Relaxed point defects in HfZrO4 (P-1)

Each is one defect in a periodic cell, named by the atoms that it adds and removes. Nearby atoms may have rearranged, and its site needn't be the most stable one. Unless it was free, the lattice is the bulk crystal's, which may come from another functional.

Zr in place of one O atom (Hf12O47Zr13, charge -2), loosely relaxed in r2SCAN:
72
Lattice="-6.0074 5.1989 -5.2187 -6.0429 -5.2098 -5.2148 -3.3508 0.0227 10.4947" pbc="T T T"
O -8.53 -0.863 -7.066
Zr -10.289 0.164 -6.727
Hf -7.433 -2.364 -6.327
Hf -7.267 2.783 -6.254
O -8.909 1.557 -5.87
O -10.967 -1.291 -5.266
O -6.441 -4.03 -5.232
O -11.382 1.265 -5.073
O -6.185 1.268 -5.11
O -8.114 -1.74 -4.387
O -8.068 3.421 -4.362
Hf -9.806 -2.783 -4.101
Hf -9.793 2.329 -4.055
Zr -12.055 -0.223 -3.668
Zr -6.796 -0.249 -3.594
O -8.665 0.863 -3.328
O -10.464 -1.357 -2.671
O -5.289 3.893 -2.707
O -5.761 -3.763 -2.571
O -11.023 1.373 -2.457
O -5.976 1.484 -2.547
Zr -3.86 -2.315 -2.096
O -12.795 -0.882 -1.772
O -7.624 -0.851 -1.726
O -7.615 4.366 -1.746
O -2.385 -0.671 -1.611
Zr -14.582 0.176 -1.553
Zr -9.367 0.234 -1.493
Zr -4.335 0.389 -1.51
Hf -6.52 -2.377 -1.054
Hf -6.465 2.828 -1.046
O -8.245 -3.462 -0.794
O -3.103 1.908 -0.799
O -8.166 1.735 -0.726
O -4.808 -1.353 -0.201
O -10.029 -1.279 -0.066
O -10.519 1.301 0.161
O -5.409 1.287 0.183
O -12.362 -1.686 0.832
O -7.211 -1.753 0.871
O -7.247 3.491 0.855
Hf -8.976 -2.807 1.118
Hf -8.921 2.383 1.132
Zr -6.02 -0.226 1.53
Zr -0.923 -0.237 1.528
Zr -11.161 -0.189 1.56
O -7.819 -4.349 1.78
O -7.72 0.88 1.84
O -2.646 0.857 1.809
O -12.85 0.968 1.855
O -4.422 -1.361 2.527
O -9.555 -1.326 2.53
O -9.545 3.852 2.537
O -10.115 -3.792 2.711
O -9.984 1.353 2.779
O -4.93 1.361 2.772
O -6.721 -0.865 3.485
Zr -8.456 0.239 3.763
Zr -3.383 0.225 3.75
Hf -5.595 -2.393 4.181
Hf -5.561 2.837 4.169
O -7.309 -3.509 4.354
O -7.259 1.761 4.456
O -9.174 -1.264 5.124
O -4.069 -1.29 5.172
O -9.062 3.951 5.182
O -4.504 1.273 5.37
Hf -8.257 -2.888 6.067
O -6.507 -1.71 6.142
Hf -8.045 2.444 6.367
Zr -5.209 -0.213 6.839
O -6.868 0.974 7.086

Zr in place of one O atom (Hf12O47Zr13, charge +3, atomic moments summing to 0.9 μB), loosely relaxed in r2SCAN:
72
Lattice="-6.0074 5.1989 -5.2187 -6.0429 -5.2098 -5.2148 -3.3508 0.0227 10.4947" pbc="T T T"
O -8.528 -0.929 -7.01
Zr -10.208 0.186 -6.687
Hf -7.376 -2.438 -6.31
Hf -7.328 2.727 -6.338
O -9.054 1.699 -5.966
O -10.971 -1.297 -5.285
O -6.284 1.23 -5.172
O -6.315 -3.977 -5.077
O -11.402 1.28 -5.066
O -8.181 -1.731 -4.447
O -8.038 3.394 -4.382
Hf -9.912 -2.677 -4.077
Hf -9.864 2.214 -4.058
Zr -7.002 -0.251 -3.768
Zr -12.143 -0.214 -3.655
Zr -6.681 4.994 -3.549
O -8.716 0.783 -3.394
O -5.439 -1.394 -2.753
O -10.524 -1.286 -2.667
O -5.242 3.825 -2.677
O -6.011 1.454 -2.604
O -5.809 -3.876 -2.442
O -10.975 1.448 -2.425
Zr -4.522 0.266 -1.866
O -7.657 -0.877 -1.773
O -7.623 4.334 -1.777
O -12.822 -0.859 -1.75
O -2.595 -0.871 -1.661
Zr -14.556 0.205 -1.463
Zr -9.39 0.203 -1.44
Hf -6.539 -2.411 -1.073
Hf -6.521 2.833 -1.052
O -8.21 -3.491 -0.764
O -3.04 1.639 -0.768
O -8.195 1.728 -0.759
O -10.038 -1.297 -0.066
O -5.264 1.159 0.109
O -10.531 1.261 0.171
Zr -3.224 -0.236 0.288
O -7.178 -1.776 0.815
O -12.376 -1.742 0.832
O -7.239 3.451 0.847
Hf -8.972 -2.813 1.124
Hf -8.977 2.382 1.122
Zr -6.138 -0.198 1.532
Zr -11.176 -0.245 1.568
O -7.82 0.863 1.818
O -7.82 -4.313 1.858
O -12.914 0.851 1.872
O -2.546 1 1.851
O -4.264 -1.145 2.143
O -9.565 -1.378 2.544
O -9.637 3.846 2.537
O -4.927 1.41 2.739
O -10.138 -3.869 2.768
O -10.083 1.332 2.76
O -6.667 -0.876 3.466
Zr -8.49 0.19 3.749
Zr -3.393 0.249 3.733
Hf -5.599 2.835 4.162
Hf -5.673 -2.444 4.268
O -7.326 1.766 4.393
O -7.361 -3.475 4.504
O -4.059 -1.285 5.079
O -9.163 -1.308 5.154
O -9.137 3.92 5.171
O -4.493 1.272 5.365
O -6.351 -1.763 6.155
Hf -8.064 2.435 6.26
Hf -8.072 -2.829 6.377
Zr -5.146 -0.192 6.759
O -6.91 0.881 6.934

Zr in place of one O atom (Hf12O47Zr13, charge +1, atomic moments summing to 0.8 μB), loosely relaxed in r2SCAN:
72
Lattice="-6.0074 5.1989 -5.2187 -6.0429 -5.2098 -5.2148 -3.3508 0.0227 10.4947" pbc="T T T"
O -8.54 -0.929 -7.029
Zr -10.259 0.174 -6.72
Hf -7.377 -2.426 -6.303
Hf -7.37 2.752 -6.315
O -9.064 1.662 -5.993
O -10.977 -1.29 -5.295
O -6.277 1.227 -5.177
O -6.26 -3.927 -5.095
O -11.414 1.261 -5.069
O -8.164 -1.711 -4.46
O -8.021 3.261 -4.325
Hf -9.89 -2.704 -4.097
Hf -9.842 2.203 -4.078
Zr -6.971 -0.245 -3.758
Zr -12.132 -0.226 -3.66
Zr -6.82 4.996 -3.612
O -8.724 0.732 -3.4
O -5.425 -1.398 -2.748
O -10.53 -1.309 -2.664
O -5.256 3.81 -2.686
O -6.024 1.44 -2.607
O -5.811 -3.862 -2.451
O -10.969 1.419 -2.429
O -12.822 -0.863 -1.752
O -7.65 -0.886 -1.76
Zr -4.477 0.255 -1.811
O -7.633 4.347 -1.751
O -2.625 -0.888 -1.689
Zr -14.558 0.211 -1.454
Zr -9.382 0.193 -1.447
Hf -6.501 -2.403 -1.065
Hf -6.508 2.827 -1.078
O -8.203 1.734 -0.773
O -3.025 1.67 -0.774
O -8.2 -3.487 -0.727
O -10.042 -1.298 -0.065
O -5.271 1.189 0.079
O -10.526 1.262 0.167
Zr -3.245 -0.225 0.368
O -7.196 -1.778 0.836
O -12.388 -1.732 0.826
O -7.237 3.446 0.848
Hf -8.964 -2.816 1.13
Hf -8.976 2.384 1.122
Zr -6.094 -0.213 1.508
Zr -11.182 -0.243 1.566
O -7.812 0.861 1.801
O -7.817 -4.322 1.86
O -12.906 0.856 1.854
O -2.535 1.096 1.923
O -4.268 -1.195 2.221
O -9.569 -1.366 2.541
O -9.635 3.858 2.537
O -4.948 1.393 2.746
O -10.134 -3.861 2.771
O -10.084 1.349 2.759
O -6.68 -0.875 3.46
Zr -8.488 0.209 3.737
Zr -3.376 0.266 3.75
Hf -5.65 -2.424 4.237
Hf -5.602 2.83 4.164
O -7.325 1.77 4.389
O -7.325 -3.475 4.485
O -9.144 -1.287 5.149
O -4.053 -1.278 5.097
O -9.137 3.919 5.139
O -4.5 1.279 5.372
O -6.345 -1.756 6.128
Hf -8.1 2.451 6.276
Hf -8.073 -2.834 6.374
Zr -5.169 -0.191 6.773
O -6.907 0.911 6.934

Zr in place of one O atom (Hf12O47Zr13, charge +5, atomic moments summing to 0.8 μB), loosely relaxed in r2SCAN:
72
Lattice="-6.0074 5.1989 -5.2187 -6.0429 -5.2098 -5.2148 -3.3508 0.0227 10.4947" pbc="T T T"
O -8.544 -0.835 -7.175
Zr -10.285 -0.081 -6.571
Hf -7.494 -2.413 -6.416
O -8.906 1.591 -5.973
O -6.428 -3.978 -5.233
O -10.992 -1.411 -5.23
O -11.344 1.2 -5.149
O -6.16 1.272 -5.062
O -8.171 -1.709 -4.499
O -8.037 3.413 -4.392
Hf -9.822 -2.852 -4.066
Hf -9.823 2.351 -4.089
Zr -12.072 -0.272 -3.661
Zr -6.996 -0.199 -3.708
Zr -6.905 4.908 -3.684
O -8.661 0.878 -3.384
O -5.157 -3.926 -2.76
O -5.427 -1.403 -2.834
O -10.461 -1.383 -2.685
O -5.283 3.807 -2.644
O -10.968 1.346 -2.487
O -5.833 1.345 -2.475
Zr -3.666 -2.379 -2.192
O -12.766 -0.903 -1.764
O -7.664 -0.902 -1.804
O -7.597 4.31 -1.783
O -2.372 -0.859 -1.693
Zr -14.502 0.154 -1.53
Zr -9.392 0.187 -1.502
Zr -4.293 0.319 -1.497
Hf -6.595 -2.366 -0.991
Hf -6.535 2.749 -1.039
O -8.143 -3.554 -0.755
O -8.225 1.703 -0.755
O -3.141 1.811 -0.84
O -4.713 -1.49 -0.357
O -9.952 -1.333 -0.085
O -10.54 1.225 0.138
O -5.371 1.169 0.173
O -7.146 -1.735 0.813
O -7.268 3.459 0.829
O -12.305 -1.674 0.857
Hf -8.923 -2.873 1.117
Hf -8.944 2.383 1.122
Zr -10.942 -0.307 1.503
Zr -6.046 -0.183 1.633
O -2.535 0.906 1.848
O -7.745 -4.32 1.855
O -7.763 0.865 1.869
O -9.526 -1.39 2.502
O -4.446 -1.369 2.487
O -9.515 3.837 2.575
O -10.108 -3.865 2.702
O -4.907 1.322 2.771
O -10.092 1.361 2.774
O -6.742 -0.909 3.588
Zr -3.349 0.176 3.729
Zr -8.427 0.265 3.757
Hf -5.542 -2.471 4.144
Hf -5.539 2.813 4.161
Hf -10.414 2.798 4.339
O -7.289 -3.534 4.482
O -7.256 1.766 4.481
O -9.284 -1.227 5.036
O -4.109 -1.321 5.17
O -8.995 3.955 5.245
O -4.435 1.255 5.355
Hf -8.368 -2.719 5.933
O -6.372 -2.034 6.37
Hf -7.939 2.401 6.406
Zr -5.075 -0.175 6.784
O -6.842 0.818 7.065

Zr in place of one O atom (Hf12O47Zr13, charge -1, atomic moments summing to 0.7 μB), loosely relaxed in r2SCAN:
72
Lattice="-6.0074 5.1989 -5.2187 -6.0429 -5.2098 -5.2148 -3.3508 0.0227 10.4947" pbc="T T T"
O -8.539 -0.871 -7.071
Zr -10.284 0.15 -6.725
Hf -7.417 -2.362 -6.351
Hf -7.258 2.787 -6.242
O -8.934 1.574 -5.876
O -10.986 -1.291 -5.269
O -6.462 -4.029 -5.238
O -11.375 1.264 -5.061
O -6.186 1.268 -5.093
O -8.14 -1.722 -4.414
O -8.06 3.416 -4.348
Hf -9.815 -2.77 -4.096
Hf -9.787 2.32 -4.051
Zr -12.067 -0.22 -3.668
Zr -6.809 -0.282 -3.615
O -8.647 0.866 -3.325
O -10.464 -1.34 -2.673
O -5.335 3.874 -2.707
O -5.735 -3.781 -2.558
O -5.847 1.441 -2.466
O -10.982 1.363 -2.439
Zr -3.844 -2.317 -2.126
O -12.8 -0.891 -1.779
O -7.643 4.36 -1.751
O -7.586 -0.823 -1.699
O -2.383 -0.676 -1.6
Zr -14.578 0.171 -1.549
Zr -9.352 0.222 -1.481
Zr -4.272 0.397 -1.461
Hf -6.519 -2.399 -1.068
Hf -6.493 2.841 -1.046
O -8.246 -3.467 -0.799
O -3.109 1.923 -0.805
O -8.195 1.762 -0.746
O -4.802 -1.347 -0.244
O -10.024 -1.277 -0.077
O -10.518 1.298 0.157
O -5.404 1.28 0.177
O -12.357 -1.689 0.836
O -7.249 3.484 0.846
O -7.195 -1.75 0.864
Hf -8.972 -2.809 1.115
Hf -8.939 2.39 1.137
Zr -6.039 -0.223 1.545
Zr -0.932 -0.225 1.526
Zr -11.164 -0.183 1.556
O -7.805 -4.343 1.779
O -7.732 0.886 1.835
O -2.652 0.872 1.806
O -12.846 0.966 1.855
O -4.449 -1.364 2.508
O -9.564 -1.326 2.517
O -9.544 3.86 2.535
O -10.099 -3.797 2.71
O -9.997 1.358 2.785
O -4.944 1.367 2.769
O -6.731 -0.862 3.484
Zr -3.4 0.227 3.746
Zr -8.465 0.245 3.765
Hf -5.609 -2.397 4.183
Hf -5.566 2.837 4.174
O -7.321 -3.509 4.351
O -7.261 1.757 4.469
O -9.181 -1.267 5.102
O -4.083 -1.291 5.168
O -9.056 3.953 5.187
O -4.499 1.272 5.369
Hf -8.278 -2.885 6.066
O -6.522 -1.712 6.139
Hf -8.035 2.434 6.37
Zr -5.211 -0.218 6.832
O -6.832 0.99 7.107

One O vacancy (Hf24O95Zr24, charge +2), loosely relaxed in r2SCAN:
143
Lattice="4.2067 -10.422 -5.2536 -4.2777 -10.3953 5.2615 -6.9166 -0.0148 -10.4539" pbc="T T T"
Zr -3.591 -10.663 -14.199
O -2.133 -9.107 -13.103
O -4.271 -11.279 -12.266
O -4.325 -6.089 -12.255
Zr -0.946 -10.31 -11.854
Hf -3.128 -7.582 -11.554
Hf -3.173 -12.846 -11.546
O -4.884 -13.887 -11.275
O -4.804 -8.696 -11.276
O -6.749 -16.897 -10.579
O -6.714 -11.702 -10.57
O -6.692 -6.49 -10.562
O -6.681 -1.286 -10.569
O -1.605 -11.73 -10.543
O -2.061 -9.16 -10.36
O -3.879 -6.94 -9.69
O -3.916 -17.489 -9.553
O -3.916 -12.173 -9.649
Hf -5.773 -18.27 -9.462
Hf -5.639 -13.234 -9.367
Hf -5.601 -8.021 -9.373
Hf -0.481 -8.031 -9.395
Hf -5.575 -2.818 -9.365
Zr -2.732 -15.859 -8.926
Zr -7.92 -15.794 -8.914
Zr -2.726 -10.655 -8.917
Zr -7.843 -10.634 -8.93
Zr -7.816 -5.443 -8.919
Zr -2.687 -5.427 -8.947
O -4.478 -14.784 -8.685
O -4.436 -9.532 -8.654
O 0.678 -9.549 -8.701
O -4.4 -4.303 -8.649
O -6.34 -16.939 -7.952
O -6.259 -11.757 -7.95
O -1.127 -11.798 -7.961
O -1.114 -6.578 -7.982
O -6.236 -6.564 -7.95
O -6.178 -1.357 -7.937
O -1.63 -14.295 -7.735
O -6.771 -14.239 -7.722
O -6.746 -9.051 -7.703
O -1.619 -9.068 -7.739
O -6.73 -3.855 -7.713
O -8.591 -11.323 -7.051
O 1.693 -11.304 -7.066
O -3.452 -16.495 -7.015
O -3.429 -11.298 -7.018
O -8.577 -6.153 -6.974
O -3.42 -6.088 -7.034
Zr -5.183 -15.392 -6.751
Zr -5.145 -10.186 -6.757
Zr -0.039 -10.206 -6.77
Zr -5.149 -4.994 -6.745
Hf -2.288 -18.024 -6.324
Hf -7.401 -12.788 -6.314
Hf -2.242 -12.817 -6.319
Hf -7.373 -7.633 -6.277
Hf -2.24 -7.6 -6.325
O -4.013 -19.118 -6.093
O 1.148 -8.683 -6.058
O -9.095 -13.87 -5.977
O -3.967 -13.895 -6.044
O -3.969 -8.664 -6.035
O -3.961 -3.453 -6.042
O -9.024 -8.832 -5.806
O -0.711 -16.905 -5.351
O -0.673 -6.481 -5.35
O -5.838 -16.901 -5.343
O -5.777 -11.726 -5.337
O -0.682 -11.696 -5.349
O -5.849 -6.51 -5.327
O -6.302 -14.336 -5.105
O -1.163 -14.345 -5.122
O -6.271 -9.175 -5.09
O -1.154 -9.133 -5.117
O -6.264 -3.944 -5.093
O -1.155 -3.908 -5.131
O 2.136 -6.932 -4.457
O -3.019 -1.702 -4.478
O -3.035 -17.382 -4.435
O -2.996 -12.169 -4.421
O 2.127 -12.14 -4.44
O -8.175 -12 -4.431
O -2.996 -6.938 -4.425
Hf -4.685 -13.282 -4.153
Hf 0.399 -13.226 -4.153
Hf -4.695 -8.012 -4.134
Hf 0.421 -8.02 -4.147
Hf -4.697 -2.843 -4.117
Zr -1.831 -15.854 -3.724
Zr -6.735 -10.724 -3.731
Zr -1.811 -10.638 -3.717
Zr -1.789 -5.426 -3.709
O -3.564 -14.774 -3.433
O 1.585 -14.733 -3.428
O -3.558 -9.541 -3.423
O 1.643 -9.5 -3.429
O -3.519 -4.327 -3.422
O -0.257 -16.969 -2.731
O -5.328 -11.796 -2.73
O -0.216 -11.758 -2.736
O -5.351 -6.58 -2.711
O -0.206 -6.555 -2.732
O -0.76 -19.464 -2.511
O -5.866 -14.253 -2.48
O -0.74 -14.254 -2.515
O -5.878 -9.085 -2.497
O -0.697 -9.055 -2.504
O -0.712 -3.841 -2.499
O -7.693 -11.216 -1.895
O -2.57 -16.492 -1.806
O -2.534 -11.282 -1.799
O -2.518 -6.09 -1.799
Zr 0.841 -15.37 -1.551
Zr -4.29 -15.388 -1.5
Zr -4.237 -10.168 -1.486
Zr 0.881 -10.183 -1.523
Zr -4.241 -4.992 -1.498
Zr 0.869 -4.965 -1.504
Hf -1.442 -18.016 -1.11
Hf -6.523 -12.8 -1.063
Hf -1.372 -12.791 -1.089
Hf -1.335 -7.585 -1.085
Hf -1.345 -2.387 -1.091
O -3.092 -13.875 -0.792
O -3.046 -8.677 -0.778
O -3.05 -3.467 -0.788
O -4.956 -11.674 -0.112
O -0.336 -19.514 0.095
O -0.289 -14.333 0.107
O -5.382 -9.116 0.127
O -0.229 -9.118 0.112
O -0.233 -3.914 0.128
O -2.142 -12.108 0.791
O -2.104 -6.917 0.806
Hf -3.855 -13.192 1.095
Hf -3.82 -7.997 1.106
Zr -6.071 -10.608 1.536
O -2.688 -14.686 1.84
O -2.621 -9.461 1.869
O -4.482 -11.742 2.513
Zr -3.386 -10.186 3.727
